Relaxed structures from a DFT study of Cu on Ru's site at the prismatic ⟨a⟩ edge dislocation in Ru (P63/mmc)

They can include metastable forms and reference structures, such as a clean host or a free molecule. Learned potentials proposed many of the starting structures, and made any amorphous part.

The defect in the dipole's cell (CuRu647), relaxed in PBEsol with the first 422 atoms held:
648
Lattice="36.5623 0 0 1.2785 27.9945 0 0 0 8.4954" pbc="T T T"
Ru 19.19 1.385 0.001
Ru 33.139 1.44 0.001
Ru 16.396 1.511 0.001
Ru 13.59 1.647 0.001
Ru 35.95 1.571 0.001
Ru 2.203 1.706 0.001
Ru 5.069 1.844 0.001
Ru 10.767 1.772 0.001
Ru 7.897 1.909 0.001
Ru 26.142 3.534 0.001
Ru 20.654 3.629 0.001
Ru 23.401 3.554 0.001
Ru 28.887 3.576 0.001
Ru 17.89 3.741 0.001
Ru 31.65 3.666 0.001
Ru 34.426 3.784 0.001
Ru 0.657 3.914 0.001
Ru 15.121 3.865 0.001
Ru 12.313 3.998 0.001
Ru 3.474 4.056 0.001
Ru 9.509 4.143 0.001
Ru 6.395 4.243 0.001
Ru 22.066 5.915 0.001
Ru 24.777 5.869 0.001
Ru 27.488 5.876 0.001
Ru 30.207 5.932 0.001
Ru 19.352 6 0.001
Ru 32.933 6.026 0.001
Ru 16.627 6.112 0.001
Ru 35.669 6.143 0.001
Ru 13.882 6.231 0.001
Ru 1.887 6.271 0.001
Ru 4.671 6.44 0
Ru 8.126 6.424 0.002
Ru 11.076 6.373 0.001
Ru 23.445 8.224 0.001
Ru 26.122 8.202 0.002
Ru 28.802 8.229 0.001
Ru 20.774 8.295 0.001
Ru 31.477 8.304 0.001
Ru 18.115 8.397 0.001
Ru 34.137 8.417 0.001
Ru 15.479 8.521 0.001
Ru 36.764 8.554 0.001
Ru 2.775 8.739 0.001
Ru 12.884 8.674 0.001
Ru 5.314 8.927 0
Ru 10.343 8.872 0.001
Ru 7.816 8.973 0
Ru 19.509 10.702 0.001
Ru 16.89 10.828 0.001
Ru 35.343 10.842 0.001
Ru 1.378 11.002 0.001
Ru 14.286 10.968 0.001
Ru 11.699 11.111 0
Ru 3.963 11.15 0
Ru 9.12 11.232 0
Ru 6.54 11.268 0
Ru 18.256 13.143 0.001
Ru 15.657 13.281 0.001
Ru 36.562 13.297 0.001
Ru 2.6 13.446 0.001
Ru 13.059 13.422 0.001
Ru 10.453 13.534 0
Ru 5.211 13.555 0
Ru 7.834 13.588 0
Ru 17.01 15.596 0.001
Ru 1.245 15.732 0.001
Ru 14.404 15.726 0.001
Ru 3.868 15.844 0.001
Ru 11.784 15.834 0.001
Ru 6.508 15.903 0
Ru 9.151 15.898 0
Ru 15.769 18.034 0.001
Ru 2.503 18.141 0.001
Ru 13.133 18.141 0.001
Ru 5.159 18.216 0.001
Ru 7.822 18.243 0
Ru 10.483 18.217 0.001
Ru 14.523 20.439 0.001
Ru 3.776 20.514 0.001
Ru 11.845 20.524 0.001
Ru 6.469 20.566 0.001
Ru 9.158 20.57 0.001
Ru 15.982 22.708 0.001
Ru 2.343 22.786 0.001
Ru 13.249 22.813 0.001
Ru 5.077 22.868 0.001
Ru 7.804 22.904 0.001
Ru 10.526 22.884 0.001
Ru 17.467 24.945 0.001
Ru 37.432 25.022 0.001
Ru 3.651 25.136 0.001
Ru 14.694 25.067 0.001
Ru 6.417 25.216 0.001
Ru 9.171 25.229 0.001
Ru 11.925 25.176 0.001
Ru 18.981 27.157 0.001
Ru 35.924 27.229 0.001
Ru 16.175 27.292 0.001
Ru 2.173 27.36 0.001
Ru 13.38 27.418 0.001
Ru 4.981 27.483 0.001
Ru 10.567 27.534 0.001
Ru 7.786 27.562 0.001
Ru 17.763 0.703 2.125
Ru 14.957 0.839 2.125
Ru 34.579 0.771 2.125
Ru 0.827 0.902 2.125
Ru 3.659 1.037 2.125
Ru 12.157 0.965 2.125
Ru 6.496 1.134 2.125
Ru 9.307 1.102 2.125
Ru 22.014 2.82 2.125
Ru 24.768 2.768 2.125
Ru 27.522 2.782 2.125
Ru 19.245 2.928 2.125
Ru 30.288 2.863 2.125
Ru 16.472 3.05 2.125
Ru 33.07 2.978 2.125
Ru 35.86 3.106 2.125
Ru 2.108 3.243 2.125
Ru 13.678 3.187 2.125
Ru 10.872 3.315 2.124
Ru 4.968 3.399 2.125
Ru 7.934 3.515 2.124
Ru 23.413 5.112 2.125
Ru 26.134 5.093 2.125
Ru 28.861 5.13 2.125
Ru 20.689 5.183 2.125
Ru 31.595 5.213 2.125
Ru 17.957 5.288 2.125
Ru 34.339 5.323 2.125
Ru 0.541 5.446 2.125
Ru 15.217 5.404 2.125
Ru 12.43 5.527 2.125
Ru 3.346 5.568 2.125
Ru 6.318 5.638 2.125
Ru 9.603 5.611 2.124
Ru 24.779 7.427 2.125
Ru 27.469 7.432 2.125
Ru 22.092 7.472 2.125
Ru 30.161 7.484 2.125
Ru 19.414 7.556 2.125
Ru 32.845 7.577 2.125
Ru 16.748 7.666 2.125
Ru 35.508 7.695 2.125
Ru 1.57 7.84 2.125
Ru 14.112 7.795 2.125
Ru 4.108 8.04 2.125
Ru 6.596 8.019 2.122
Ru 11.534 7.96 2.124
Ru 9.025 8.075 2.125
Ru 23.453 9.779 2.125
Ru 20.803 9.855 2.125
Ru 31.433 9.858 2.125
Ru 18.169 9.961 2.125
Ru 34.069 9.974 2.125
Ru 15.552 10.085 2.125
Ru 36.681 10.11 2.125
Ru 12.957 10.219 2.124
Ru 2.706 10.267 2.124
Ru 5.28 10.43 2.124
Ru 10.38 10.374 2.124
Ru 7.823 10.495 2.124
Ru 19.533 12.269 2.125
Ru 16.926 12.399 2.125
Ru 35.298 12.409 2.125
Ru 14.328 12.541 2.125
Ru 1.331 12.571 2.125
Ru 3.927 12.704 2.124
Ru 11.735 12.678 2.124
Ru 6.529 12.803 2.124
Ru 9.135 12.777 2.124
Ru 15.679 14.852 2.125
Ru 2.579 14.997 2.124
Ru 13.073 14.981 2.124
Ru 5.198 15.096 2.124
Ru 7.83 15.126 2.124
Ru 10.457 15.081 2.124
Ru 17.046 17.167 2.125
Ru 1.212 17.295 2.125
Ru 14.427 17.294 2.125
Ru 3.847 17.399 2.124
Ru 11.796 17.395 2.124
Ru 6.497 17.454 2.124
Ru 9.149 17.451 2.124
Ru 15.822 19.598 2.125
Ru 2.46 19.695 2.125
Ru 13.163 19.7 2.124
Ru 5.136 19.769 2.124
Ru 7.815 19.795 2.124
Ru 10.493 19.772 2.124
Ru 14.585 21.995 2.125
Ru 3.73 22.066 2.125
Ru 6.45 22.121 2.124
Ru 9.16 22.127 2.124
Ru 11.872 22.081 2.124
Ru 2.289 24.333 2.125
Ru 16.049 24.255 2.125
Ru 5.052 24.422 2.124
Ru 10.537 24.442 2.125
Ru 13.284 24.367 2.125
Ru 7.796 24.463 2.124
Ru 17.544 26.485 2.125
Ru 14.748 26.611 2.125
Ru 37.363 26.559 2.125
Ru 3.606 26.682 2.125
Ru 11.949 26.733 2.125
Ru 6.4 26.777 2.125
Ru 9.174 26.795 2.124
Ru 19.19 1.385 4.249
Ru 33.139 1.44 4.249
Ru 16.396 1.511 4.249
Ru 13.59 1.647 4.249
Ru 35.95 1.571 4.249
Ru 2.203 1.706 4.249
Ru 5.069 1.844 4.248
Ru 10.767 1.772 4.249
Ru 7.897 1.909 4.248
Ru 26.142 3.534 4.249
Ru 20.654 3.629 4.249
Ru 23.401 3.554 4.249
Ru 28.887 3.576 4.249
Ru 17.89 3.741 4.249
Ru 31.65 3.666 4.249
Ru 34.426 3.784 4.249
Ru 0.657 3.914 4.249
Ru 15.121 3.864 4.249
Ru 12.313 3.998 4.249
Ru 3.474 4.056 4.248
Ru 9.509 4.143 4.249
Ru 6.395 4.243 4.249
Ru 22.066 5.915 4.249
Ru 24.777 5.869 4.249
Ru 27.488 5.876 4.249
Ru 30.207 5.932 4.249
Ru 19.352 6 4.249
Ru 32.933 6.026 4.249
Ru 16.627 6.112 4.249
Ru 35.669 6.143 4.249
Ru 13.882 6.231 4.248
Ru 1.887 6.271 4.248
Ru 4.671 6.439 4.248
Ru 8.126 6.424 4.25
Ru 11.076 6.373 4.249
Ru 23.445 8.224 4.249
Ru 26.122 8.202 4.249
Ru 28.802 8.229 4.249
Ru 20.774 8.295 4.249
Ru 31.477 8.304 4.249
Ru 18.115 8.397 4.249
Ru 34.137 8.417 4.249
Ru 15.479 8.521 4.249
Ru 36.764 8.554 4.249
Ru 2.775 8.739 4.248
Ru 12.884 8.674 4.248
Ru 5.314 8.927 4.248
Ru 10.343 8.872 4.249
Ru 7.816 8.973 4.247
Ru 19.509 10.702 4.249
Ru 16.89 10.828 4.249
Ru 35.343 10.842 4.249
Ru 1.378 11.002 4.248
Ru 14.286 10.968 4.249
Ru 11.699 11.111 4.248
Ru 3.963 11.15 4.248
Ru 9.12 11.232 4.248
Ru 6.54 11.268 4.248
Ru 18.256 13.143 4.249
Ru 15.657 13.281 4.249
Ru 36.562 13.297 4.249
Ru 2.6 13.446 4.248
Ru 13.059 13.422 4.248
Ru 10.453 13.534 4.248
Ru 5.211 13.555 4.248
Ru 7.834 13.588 4.248
Ru 17.01 15.596 4.249
Ru 1.245 15.732 4.248
Ru 14.404 15.726 4.248
Ru 3.868 15.844 4.248
Ru 11.784 15.834 4.248
Ru 6.508 15.903 4.248
Ru 9.151 15.898 4.248
Ru 15.769 18.034 4.249
Ru 2.503 18.141 4.248
Ru 13.133 18.141 4.248
Ru 5.159 18.216 4.248
Ru 7.822 18.243 4.248
Ru 10.483 18.217 4.248
Ru 14.523 20.439 4.248
Ru 3.776 20.514 4.248
Ru 11.845 20.524 4.248
Ru 6.469 20.566 4.248
Ru 9.158 20.57 4.248
Ru 15.982 22.708 4.249
Ru 2.343 22.786 4.249
Ru 13.249 22.813 4.248
Ru 5.077 22.868 4.248
Ru 7.804 22.904 4.248
Ru 10.526 22.884 4.248
Ru 17.467 24.945 4.249
Ru 37.432 25.022 4.249
Ru 3.651 25.136 4.249
Ru 14.694 25.067 4.249
Ru 6.417 25.216 4.248
Ru 9.171 25.229 4.248
Ru 11.925 25.176 4.248
Ru 18.981 27.157 4.249
Ru 35.924 27.229 4.249
Ru 16.175 27.292 4.249
Ru 2.173 27.36 4.249
Ru 13.38 27.418 4.249
Ru 4.981 27.483 4.249
Ru 10.567 27.534 4.248
Ru 7.786 27.562 4.248
Ru 17.763 0.703 6.373
Ru 14.957 0.839 6.372
Ru 34.579 0.771 6.373
Ru 0.827 0.902 6.372
Ru 3.659 1.037 6.372
Ru 12.157 0.965 6.373
Ru 6.496 1.134 6.372
Ru 9.307 1.102 6.372
Ru 22.014 2.82 6.373
Ru 24.768 2.768 6.373
Ru 27.522 2.782 6.373
Ru 19.245 2.928 6.373
Ru 30.288 2.863 6.373
Ru 16.472 3.05 6.373
Ru 33.07 2.978 6.373
Ru 35.86 3.106 6.372
Ru 2.108 3.243 6.372
Ru 13.678 3.187 6.373
Ru 10.872 3.315 6.372
Ru 4.968 3.399 6.372
Ru 7.934 3.515 6.372
Ru 23.413 5.112 6.373
Ru 26.134 5.093 6.373
Ru 28.861 5.13 6.373
Ru 20.689 5.183 6.373
Ru 31.595 5.213 6.373
Ru 17.957 5.288 6.373
Ru 34.339 5.323 6.372
Ru 0.541 5.446 6.372
Ru 15.217 5.404 6.373
Ru 12.43 5.527 6.373
Ru 3.346 5.568 6.373
Ru 6.318 5.638 6.373
Ru 9.602 5.611 6.372
Ru 24.779 7.427 6.373
Ru 27.469 7.432 6.373
Ru 22.092 7.472 6.373
Ru 30.161 7.484 6.373
Ru 19.414 7.556 6.373
Ru 32.845 7.577 6.372
Ru 16.748 7.666 6.373
Ru 35.508 7.695 6.373
Ru 1.57 7.84 6.373
Ru 14.112 7.795 6.372
Ru 4.108 8.04 6.372
Ru 6.596 8.019 6.37
Ru 11.534 7.96 6.372
Ru 9.025 8.075 6.372
Ru 23.453 9.779 6.373
Ru 20.803 9.855 6.373
Ru 31.433 9.858 6.373
Ru 18.169 9.961 6.373
Ru 34.069 9.974 6.373
Ru 15.552 10.085 6.372
Ru 36.681 10.11 6.372
Ru 12.957 10.219 6.372
Ru 2.706 10.267 6.372
Ru 5.28 10.43 6.371
Ru 10.38 10.374 6.372
Ru 7.823 10.495 6.371
Ru 19.533 12.269 6.373
Ru 16.926 12.399 6.372
Ru 35.298 12.409 6.372
Ru 14.328 12.541 6.372
Ru 1.331 12.571 6.372
Ru 3.927 12.704 6.372
Ru 11.735 12.678 6.372
Ru 6.529 12.803 6.371
Ru 9.135 12.777 6.371
Ru 15.679 14.852 6.372
Ru 2.579 14.997 6.372
Ru 13.073 14.981 6.372
Ru 5.198 15.096 6.371
Ru 7.83 15.126 6.372
Ru 10.457 15.081 6.371
Ru 17.046 17.167 6.372
Ru 1.212 17.295 6.372
Ru 14.427 17.294 6.372
Ru 3.847 17.399 6.372
Ru 11.796 17.395 6.372
Ru 6.497 17.454 6.372
Ru 9.149 17.451 6.372
Ru 15.822 19.598 6.372
Ru 2.46 19.695 6.372
Ru 13.163 19.7 6.372
Ru 5.136 19.769 6.372
Ru 7.815 19.795 6.372
Ru 10.493 19.772 6.372
Ru 14.585 21.995 6.372
Ru 3.73 22.066 6.372
Ru 6.45 22.121 6.372
Ru 9.16 22.127 6.372
Ru 11.872 22.081 6.372
Ru 2.289 24.333 6.372
Ru 16.049 24.255 6.372
Ru 5.052 24.422 6.372
Ru 10.537 24.442 6.372
Ru 13.284 24.367 6.372
Ru 7.796 24.463 6.372
Ru 17.544 26.485 6.372
Ru 14.748 26.611 6.372
Ru 37.363 26.559 6.372
Ru 3.606 26.682 6.372
Ru 11.949 26.733 6.372
Ru 6.4 26.777 6.372
Ru 9.174 26.795 6.372
Ru 24.765 1.202 0.001
Ru 27.54 1.22 0.001
Ru 21.989 1.264 0.001
Ru 30.331 1.314 0.001
Ru 24.787 10.545 0.001
Ru 27.44 10.542 0.001
Ru 22.142 10.603 0.001
Ru 30.089 10.599 0.001
Ru 32.726 10.705 0.001
Ru 23.479 12.915 0.002
Ru 26.105 12.867 0.002
Ru 28.74 12.898 0.002
Ru 20.864 13.019 0.001
Ru 31.358 12.997 0.001
Ru 33.964 13.142 0.001
Ru 24.807 15.228 0.002
Ru 27.408 15.183 0.002
Ru 22.206 15.323 0.001
Ru 30.007 15.3 0.002
Ru 32.603 15.432 0.001
Ru 19.612 15.458 0.001
Ru 35.198 15.593 0.001
Ru 26.127 17.502 0.002
Ru 28.662 17.536 0.002
Ru 23.574 17.636 0.002
Ru 31.218 17.737 0.001
Ru 20.99 17.78 0.002
Ru 18.39 17.911 0.001
Ru 33.811 17.89 0.001
Ru 36.426 18.026 0.001
Cu 27.362 19.815 0.001
Ru 24.974 19.937 0.002
Ru 22.446 20.041 0.001
Ru 29.768 19.978 0.001
Ru 19.838 20.203 0.001
Ru 32.331 20.162 0.001
Ru 17.194 20.329 0.001
Ru 34.981 20.306 0.001
Ru 1.088 20.422 0.001
Ru 27.574 22.288 0.002
Ru 24.371 22.382 0.001
Ru 30.571 22.425 0.001
Ru 21.511 22.467 0.001
Ru 33.388 22.549 0.001
Ru 18.726 22.591 0.001
Ru 36.156 22.676 0.001
Ru 26.018 24.488 0.002
Ru 28.928 24.571 0.001
Ru 23.07 24.677 0.001
Ru 20.264 24.809 0.001
Ru 31.829 24.753 0.001
Ru 34.634 24.891 0.001
Ru 24.63 26.894 0.001
Ru 27.44 26.865 0.001
Ru 21.785 27.029 0.001
Ru 30.271 26.95 0.001
Ru 33.107 27.094 0.001
Ru 26.153 0.436 2.126
Ru 23.37 0.463 2.125
Ru 28.955 0.511 2.124
Ru 20.56 0.578 2.125
Ru 31.764 0.638 2.125
Ru 26.115 9.754 2.125
Ru 28.779 9.781 2.125
Ru 24.785 12.098 2.125
Ru 27.43 12.092 2.125
Ru 22.152 12.164 2.125
Ru 30.07 12.153 2.124
Ru 32.692 12.267 2.126
Ru 26.103 14.405 2.127
Ru 28.727 14.438 2.128
Ru 23.486 14.465 2.124
Ru 20.88 14.577 2.125
Ru 31.335 14.552 2.124
Ru 18.281 14.716 2.125
Ru 33.935 14.704 2.125
Ru 36.533 14.86 2.125
Ru 27.398 16.715 2.127
Ru 24.821 16.765 2.123
Ru 29.975 16.845 2.126
Ru 22.245 16.891 2.123
Ru 19.656 17.032 2.124
Ru 32.555 17.001 2.123
Ru 35.153 17.159 2.125
Ru 23.613 19.135 2.124
Ru 21.069 19.327 2.121
Ru 31.149 19.264 2.123
Ru 33.722 19.448 2.121
Ru 18.465 19.475 2.124
Ru 36.356 19.583 2.124
Ru 22.867 21.627 2.123
Ru 25.831 21.58 2.146
Ru 29.231 21.565 2.118
Ru 32.039 21.727 2.125
Ru 20.06 21.765 2.125
Ru 17.313 21.883 2.124
Ru 34.824 21.857 2.125
Ru 1.002 21.973 2.125
Ru 27.529 23.74 2.117
Ru 24.44 23.856 2.124
Ru 30.453 23.938 2.123
Ru 21.628 23.997 2.124
Ru 18.82 24.131 2.125
Ru 33.276 24.084 2.126
Ru 36.072 24.215 2.124
Ru 26.041 26.092 2.126
Ru 28.863 26.147 2.123
Ru 23.173 26.222 2.124
Ru 20.35 26.348 2.125
Ru 31.73 26.289 2.124
Ru 34.549 26.427 2.125
Ru 26.144 19.018 2.156
Ru 28.604 19.064 2.154
Ru 24.765 1.203 4.249
Ru 27.541 1.221 4.249
Ru 21.989 1.263 4.249
Ru 30.331 1.314 4.249
Ru 24.787 10.545 4.249
Ru 27.44 10.543 4.249
Ru 22.142 10.602 4.249
Ru 30.09 10.598 4.249
Ru 32.726 10.704 4.249
Ru 23.478 12.916 4.249
Ru 26.105 12.867 4.249
Ru 28.739 12.897 4.25
Ru 20.864 13.018 4.249
Ru 31.358 12.999 4.249
Ru 33.964 13.141 4.249
Ru 24.801 15.22 4.249
Ru 27.407 15.19 4.249
Ru 22.204 15.322 4.249
Ru 30.012 15.292 4.249
Ru 32.604 15.431 4.249
Ru 19.61 15.456 4.249
Ru 35.199 15.592 4.249
Ru 26.115 17.498 4.25
Ru 23.562 17.629 4.249
Ru 28.658 17.556 4.25
Ru 31.228 17.734 4.249
Ru 20.986 17.78 4.249
Ru 18.388 17.912 4.249
Ru 33.813 17.892 4.249
Ru 36.428 18.026 4.249
Ru 24.911 19.933 4.248
Ru 22.408 20.038 4.249
Ru 29.827 19.971 4.249
Ru 19.831 20.201 4.249
Ru 32.362 20.16 4.248
Ru 17.193 20.328 4.249
Ru 34.985 20.304 4.249
Ru 1.089 20.422 4.249
Ru 24.346 22.392 4.249
Ru 27.597 22.367 4.248
Ru 30.574 22.43 4.249
Ru 21.51 22.47 4.249
Ru 18.722 22.591 4.249
Ru 33.39 22.553 4.249
Ru 36.158 22.676 4.249
Ru 26.011 24.49 4.249
Ru 28.958 24.594 4.249
Ru 23.067 24.682 4.249
Ru 20.261 24.809 4.249
Ru 31.824 24.753 4.249
Ru 34.638 24.892 4.249
Ru 24.628 26.896 4.249
Ru 27.442 26.866 4.249
Ru 21.783 27.03 4.249
Ru 30.274 26.957 4.249
Ru 33.108 27.095 4.249
Ru 27.343 19.983 4.251
Ru 26.143 19.018 6.344
Ru 28.604 19.063 6.345
Ru 26.153 0.436 6.373
Ru 23.37 0.463 6.373
Ru 28.955 0.511 6.374
Ru 20.56 0.578 6.373
Ru 31.764 0.638 6.373
Ru 26.114 9.754 6.373
Ru 28.779 9.781 6.373
Ru 24.785 12.098 6.373
Ru 27.429 12.092 6.373
Ru 22.152 12.164 6.373
Ru 30.07 12.153 6.373
Ru 32.692 12.267 6.373
Ru 26.102 14.405 6.372
Ru 28.727 14.438 6.371
Ru 23.486 14.464 6.374
Ru 20.88 14.577 6.373
Ru 31.335 14.551 6.374
Ru 18.281 14.716 6.373
Ru 33.935 14.704 6.373
Ru 36.533 14.861 6.373
Ru 27.398 16.716 6.372
Ru 24.821 16.765 6.375
Ru 29.975 16.845 6.372
Ru 22.245 16.891 6.375
Ru 19.656 17.031 6.373
Ru 32.555 17.001 6.374
Ru 35.153 17.159 6.373
Ru 23.613 19.135 6.374
Ru 21.069 19.327 6.377
Ru 31.149 19.264 6.375
Ru 33.722 19.448 6.377
Ru 18.465 19.475 6.374
Ru 36.356 19.584 6.373
Ru 22.867 21.627 6.374
Ru 25.831 21.578 6.351
Ru 29.232 21.565 6.379
Ru 32.039 21.727 6.373
Ru 20.06 21.765 6.373
Ru 17.313 21.883 6.373
Ru 34.824 21.857 6.373
Ru 1.002 21.973 6.373
Ru 27.529 23.739 6.381
Ru 24.44 23.856 6.373
Ru 30.453 23.939 6.376
Ru 21.628 23.997 6.373
Ru 18.82 24.131 6.373
Ru 33.276 24.084 6.372
Ru 36.072 24.215 6.373
Ru 26.041 26.092 6.373
Ru 28.863 26.147 6.375
Ru 23.173 26.222 6.374
Ru 20.35 26.348 6.373
Ru 31.73 26.289 6.374
Ru 34.549 26.427 6.373
